Relaxed structures from a DFT study of SiCl(CH3)3 adsorbed on Cu(111)

They can include metastable forms and reference structures, such as a clean host or a free molecule. Learned potentials proposed many of the starting structures, and made any amorphous part.

A slab (C3ClCu64H9Si), relaxed in rev-vdW-DF2 with the first 32 atoms held:
78
Lattice="10.2041 0 0 -5.102 8.837 0 0 0 25" pbc="T T F"
Cu 1.276 0.736 6
Cu 3.826 0.736 6
Cu 6.378 0.736 6
Cu 8.929 0.736 6
Cu 0 2.946 6
Cu 2.551 2.946 6
Cu 5.102 2.946 6
Cu 7.653 2.946 6
Cu -1.276 5.155 6
Cu 1.275 5.155 6
Cu 3.826 5.155 6
Cu 6.378 5.155 6
Cu -2.551 7.364 6
Cu 0 7.364 6
Cu 2.551 7.364 6
Cu 5.102 7.364 6
Cu 0 0 8.083
Cu 2.551 0 8.083
Cu 5.102 0 8.083
Cu 7.653 0 8.083
Cu -1.276 2.209 8.083
Cu 1.275 2.209 8.083
Cu 3.826 2.209 8.083
Cu 6.378 2.209 8.083
Cu -2.551 4.418 8.083
Cu 0 4.418 8.083
Cu 2.551 4.418 8.083
Cu 5.102 4.418 8.083
Cu -3.827 6.628 8.083
Cu -1.276 6.628 8.083
Cu 1.276 6.628 8.083
Cu 3.826 6.628 8.083
Cu -0.034 1.491 10.147
Cu 2.515 1.491 10.145
Cu 5.067 1.492 10.148
Cu 7.619 1.492 10.149
Cu -1.311 3.7 10.145
Cu 3.793 3.701 10.147
Cu 6.343 3.702 10.148
Cu -2.587 5.913 10.141
Cu 5.068 5.913 10.144
Cu -3.862 8.121 10.146
Cu -1.312 8.121 10.142
Cu 1.242 8.122 10.146
Cu 3.794 8.12 10.148
Cu 1.241 3.709 10.163
Cu -0.027 5.907 10.159
Cu 2.51 5.907 10.163
Cu 1.234 0.759 12.21
Cu 3.784 0.76 12.208
Cu 6.335 0.763 12.21
Cu 8.887 0.76 12.214
Cu -0.049 2.961 12.2
Cu 2.517 2.959 12.198
Cu 5.063 2.968 12.212
Cu 7.608 2.968 12.209
Cu -1.329 5.178 12.19
Cu 3.798 5.177 12.197
Cu 6.335 5.18 12.208
Cu -2.595 7.389 12.204
Cu -0.047 7.398 12.191
Cu 2.513 7.398 12.201
Cu 5.062 7.388 12.21
Cu 1.229 5.181 12.268
H -1.899 5.059 14.764
H -0.468 7.81 14.773
Cl 1.504 5.035 15.017
C -1.609 4.906 15.818
C -0.171 7.657 15.825
H -1.488 3.824 15.979
H 0.788 8.171 15.982
Si -0.05 5.841 16.227
H -2.443 5.261 16.445
H -0.934 8.139 16.458
C 0.506 5.543 17.986
H 0.641 4.47 18.181
H 1.458 6.053 18.193
H -0.248 5.927 18.69

A slab (C3ClCu64H9Si), relaxed in rev-vdW-DF2 with the first 32 atoms held:
78
Lattice="10.2041 0 0 -5.102 8.837 0 0 0 25" pbc="T T F"
Cu 1.276 0.736 6
Cu 3.826 0.736 6
Cu 6.378 0.736 6
Cu 8.929 0.736 6
Cu 0 2.946 6
Cu 2.551 2.946 6
Cu 5.102 2.946 6
Cu 7.653 2.946 6
Cu -1.276 5.155 6
Cu 1.275 5.155 6
Cu 3.826 5.155 6
Cu 6.378 5.155 6
Cu -2.551 7.364 6
Cu 0 7.364 6
Cu 2.551 7.364 6
Cu 5.102 7.364 6
Cu 0 0 8.083
Cu 2.551 0 8.083
Cu 5.102 0 8.083
Cu 7.653 0 8.083
Cu -1.276 2.209 8.083
Cu 1.275 2.209 8.083
Cu 3.826 2.209 8.083
Cu 6.378 2.209 8.083
Cu -2.551 4.418 8.083
Cu 0 4.418 8.083
Cu 2.551 4.418 8.083
Cu 5.102 4.418 8.083
Cu -3.827 6.628 8.083
Cu -1.276 6.628 8.083
Cu 1.276 6.628 8.083
Cu 3.826 6.628 8.083
Cu -0.033 1.492 10.147
Cu 2.517 1.493 10.149
Cu 5.067 1.492 10.148
Cu 1.242 3.702 10.146
Cu 3.792 3.703 10.145
Cu -2.585 5.913 10.143
Cu -0.031 5.912 10.145
Cu 2.517 5.911 10.147
Cu 5.065 5.912 10.142
Cu -3.861 8.121 10.147
Cu -1.309 8.121 10.149
Cu 1.243 8.119 10.146
Cu 3.792 8.119 10.144
Cu 7.619 1.5 10.164
Cu -1.316 3.697 10.162
Cu 6.35 3.696 10.161
Cu 8.896 0.749 12.196
Cu 1.237 0.759 12.212
Cu 3.783 0.76 12.213
Cu 6.329 0.751 12.199
Cu -0.03 2.969 12.201
Cu 2.51 2.97 12.213
Cu 5.049 2.968 12.2
Cu -1.314 5.189 12.191
Cu 1.236 5.179 12.209
Cu 3.783 5.179 12.205
Cu 6.332 5.19 12.19
Cu -2.594 7.391 12.207
Cu -0.041 7.389 12.209
Cu 2.51 7.386 12.21
Cu 5.061 7.388 12.209
Cu 7.612 2.974 12.268
H 5.668 5.381 14.791
H -1.476 5.898 14.773
Cl 7.7 2.652 15.015
C 5.729 5.053 15.842
C -1.412 5.569 15.824
H 4.944 4.299 16.006
H -0.421 5.117 15.977
Si 7.421 4.375 16.234
H 5.511 5.927 16.477
H -1.487 6.468 16.458
C 7.54 3.745 17.99
H 6.767 2.991 18.195
H -1.681 3.291 18.181
H 7.404 4.577 18.699

A slab (C3ClCu64H9Si), relaxed in rev-vdW-DF2 with the first 32 atoms held:
78
Lattice="10.2041 0 0 -5.102 8.837 0 0 0 25" pbc="T T F"
Cu 1.276 0.736 6
Cu 3.826 0.736 6
Cu 6.378 0.736 6
Cu 8.929 0.736 6
Cu 0 2.946 6
Cu 2.551 2.946 6
Cu 5.102 2.946 6
Cu 7.653 2.946 6
Cu -1.276 5.155 6
Cu 1.275 5.155 6
Cu 3.826 5.155 6
Cu 6.378 5.155 6
Cu -2.551 7.364 6
Cu 0 7.364 6
Cu 2.551 7.364 6
Cu 5.102 7.364 6
Cu 0 0 8.083
Cu 2.551 0 8.083
Cu 5.102 0 8.083
Cu 7.653 0 8.083
Cu -1.276 2.209 8.083
Cu 1.275 2.209 8.083
Cu 3.826 2.209 8.083
Cu 6.378 2.209 8.083
Cu -2.551 4.418 8.083
Cu 0 4.418 8.083
Cu 2.551 4.418 8.083
Cu 5.102 4.418 8.083
Cu -3.827 6.628 8.083
Cu -1.276 6.628 8.083
Cu 1.276 6.628 8.083
Cu 3.826 6.628 8.083
Cu -0.032 1.491 10.142
Cu 2.518 1.493 10.147
Cu 5.067 1.492 10.148
Cu 1.243 3.704 10.143
Cu 3.792 3.704 10.144
Cu -2.585 5.912 10.148
Cu -0.033 5.911 10.147
Cu 2.517 5.911 10.146
Cu 5.066 5.91 10.144
Cu -3.861 8.119 10.147
Cu 1.242 8.119 10.147
Cu 3.792 8.117 10.143
Cu 7.617 1.501 10.161
Cu -1.318 3.699 10.162
Cu 6.349 3.698 10.164
Cu -1.31 8.12 10.151
Cu 1.236 0.759 12.207
Cu 3.781 0.759 12.213
Cu 6.329 0.751 12.2
Cu 8.895 0.752 12.191
Cu -0.031 2.967 12.191
Cu 2.509 2.97 12.208
Cu 5.046 2.968 12.197
Cu -1.313 5.189 12.2
Cu 1.235 5.18 12.207
Cu 3.783 5.18 12.209
Cu 6.331 5.191 12.198
Cu -2.594 7.391 12.213
Cu -0.041 7.388 12.214
Cu 2.509 7.386 12.208
Cu 5.06 7.388 12.208
Cu 7.614 2.968 12.268
H 9.262 0.332 14.775
H 0.492 3.081 14.783
Cl 7.292 3.109 15.009
C 8.957 0.483 15.825
C 0.193 3.235 15.834
H 0.067 4.316 15.993
H 2.895 8.806 15.975
Si 8.835 2.298 16.23
H 1.022 2.883 16.469
H 4.613 8.836 16.462
C 8.262 2.591 17.985
H 7.306 2.083 18.179
H -2.076 3.664 18.184
H -1.196 2.201 18.695

A slab (C3ClCu64H9Si), relaxed in rev-vdW-DF2 with the first 32 atoms held:
78
Lattice="10.2041 0 0 -5.102 8.837 0 0 0 25" pbc="T T F"
Cu 1.276 0.736 6
Cu 3.826 0.736 6
Cu 6.378 0.736 6
Cu 8.929 0.736 6
Cu 0 2.946 6
Cu 2.551 2.946 6
Cu 5.102 2.946 6
Cu 7.653 2.946 6
Cu -1.276 5.155 6
Cu 1.275 5.155 6
Cu 3.826 5.155 6
Cu 6.378 5.155 6
Cu -2.551 7.364 6
Cu 0 7.364 6
Cu 2.551 7.364 6
Cu 5.102 7.364 6
Cu 0 0 8.083
Cu 2.551 0 8.083
Cu 5.102 0 8.083
Cu 7.653 0 8.083
Cu -1.276 2.209 8.083
Cu 1.275 2.209 8.083
Cu 3.826 2.209 8.083
Cu 6.378 2.209 8.083
Cu -2.551 4.418 8.083
Cu 0 4.418 8.083
Cu 2.551 4.418 8.083
Cu 5.102 4.418 8.083
Cu -3.827 6.628 8.083
Cu -1.276 6.628 8.083
Cu 1.276 6.628 8.083
Cu 3.826 6.628 8.083
Cu 2.518 1.491 10.147
Cu 5.068 1.49 10.144
Cu 7.619 1.492 10.148
Cu -1.308 3.702 10.147
Cu 1.241 3.701 10.148
Cu 6.345 3.7 10.141
Cu -2.583 5.913 10.142
Cu -0.035 5.913 10.144
Cu -3.859 8.121 10.146
Cu -1.309 8.121 10.146
Cu 1.24 8.12 10.145
Cu 3.792 8.121 10.148
Cu -0.034 1.493 10.15
Cu 3.791 3.71 10.162
Cu 2.523 5.907 10.164
Cu 5.06 5.908 10.161
Cu 1.235 0.76 12.214
Cu 3.786 0.759 12.21
Cu 6.336 0.76 12.209
Cu 8.887 0.763 12.213
Cu -0.044 2.969 12.213
Cu 2.504 2.961 12.201
Cu 5.069 2.961 12.193
Cu 7.615 2.969 12.206
Cu -1.317 5.179 12.209
Cu 1.22 5.177 12.196
Cu 6.348 5.177 12.188
Cu -2.59 7.389 12.205
Cu -0.043 7.389 12.209
Cu 2.505 7.4 12.2
Cu 5.065 7.398 12.198
Cu 3.79 5.178 12.268
H 5.956 2.939 14.783
H -3.406 5.93 14.785
Cl 3.467 5.258 15.01
C 5.633 3.028 15.835
C 6.48 6.015 15.838
H 4.801 2.327 15.994
H -4.064 7.048 16.005
Si 5.141 4.781 16.235
H 6.478 2.715 16.469
H -2.838 5.833 16.468
C 4.518 4.956 17.988
H 3.685 4.265 18.183
H 4.169 5.98 18.184
H 5.326 4.726 18.7

A slab (C3ClCu64H9Si), relaxed in rev-vdW-DF2 with the first 32 atoms held:
78
Lattice="10.2041 0 0 -5.102 8.837 0 0 0 25" pbc="T T F"
Cu 1.276 0.736 6
Cu 3.826 0.736 6
Cu 6.378 0.736 6
Cu 8.929 0.736 6
Cu 0 2.946 6
Cu 2.551 2.946 6
Cu 5.102 2.946 6
Cu 7.653 2.946 6
Cu -1.276 5.155 6
Cu 1.275 5.155 6
Cu 3.826 5.155 6
Cu 6.378 5.155 6
Cu -2.551 7.364 6
Cu 0 7.364 6
Cu 2.551 7.364 6
Cu 5.102 7.364 6
Cu 0 0 8.083
Cu 2.551 0 8.083
Cu 5.102 0 8.083
Cu 7.653 0 8.083
Cu -1.276 2.209 8.083
Cu 1.275 2.209 8.083
Cu 3.826 2.209 8.083
Cu 6.378 2.209 8.083
Cu -2.551 4.418 8.083
Cu 0 4.418 8.083
Cu 2.551 4.418 8.083
Cu 5.102 4.418 8.083
Cu -3.827 6.628 8.083
Cu -1.276 6.628 8.083
Cu 1.276 6.628 8.083
Cu 3.826 6.628 8.083
Cu -0.031 1.493 10.144
Cu 2.517 1.493 10.146
Cu 5.065 1.493 10.143
Cu 7.619 1.494 10.143
Cu -1.309 3.703 10.149
Cu 1.243 3.7 10.145
Cu 3.791 3.701 10.144
Cu 6.343 3.703 10.147
Cu -2.585 5.912 10.149
Cu -0.035 5.911 10.148
Cu 5.069 5.91 10.147
Cu -3.86 8.121 10.146
Cu -1.31 8.121 10.146
Cu 2.516 5.918 10.163
Cu 1.247 8.115 10.162
Cu 3.786 8.115 10.161
Cu 1.236 0.76 12.207
Cu 3.783 0.761 12.207
Cu 6.332 0.772 12.191
Cu 8.89 0.77 12.19
Cu -0.041 2.97 12.209
Cu 2.51 2.968 12.21
Cu 5.06 2.97 12.208
Cu 7.611 2.973 12.207
Cu -1.32 5.178 12.213
Cu 1.226 5.169 12.197
Cu 3.793 5.169 12.198
Cu 6.339 5.178 12.212
Cu -2.593 7.389 12.213
Cu -0.053 7.387 12.201
Cu 5.072 7.387 12.201
Cu 2.51 7.392 12.268
H 9.247 1.188 14.783
H 6.151 1.315 14.771
Cl 2.474 7.06 15.016
C 9.232 0.854 15.835
C 6.129 0.979 15.822
H -0.098 0.207 15.996
H 5.204 0.404 15.972
Si 2.538 8.805 16.231
H -0.864 1.75 16.468
H 6.087 1.879 16.456
C 2.504 8.17 17.989
H 3.369 7.522 18.194
H 1.588 7.594 18.184
H 7.637 0.178 18.695
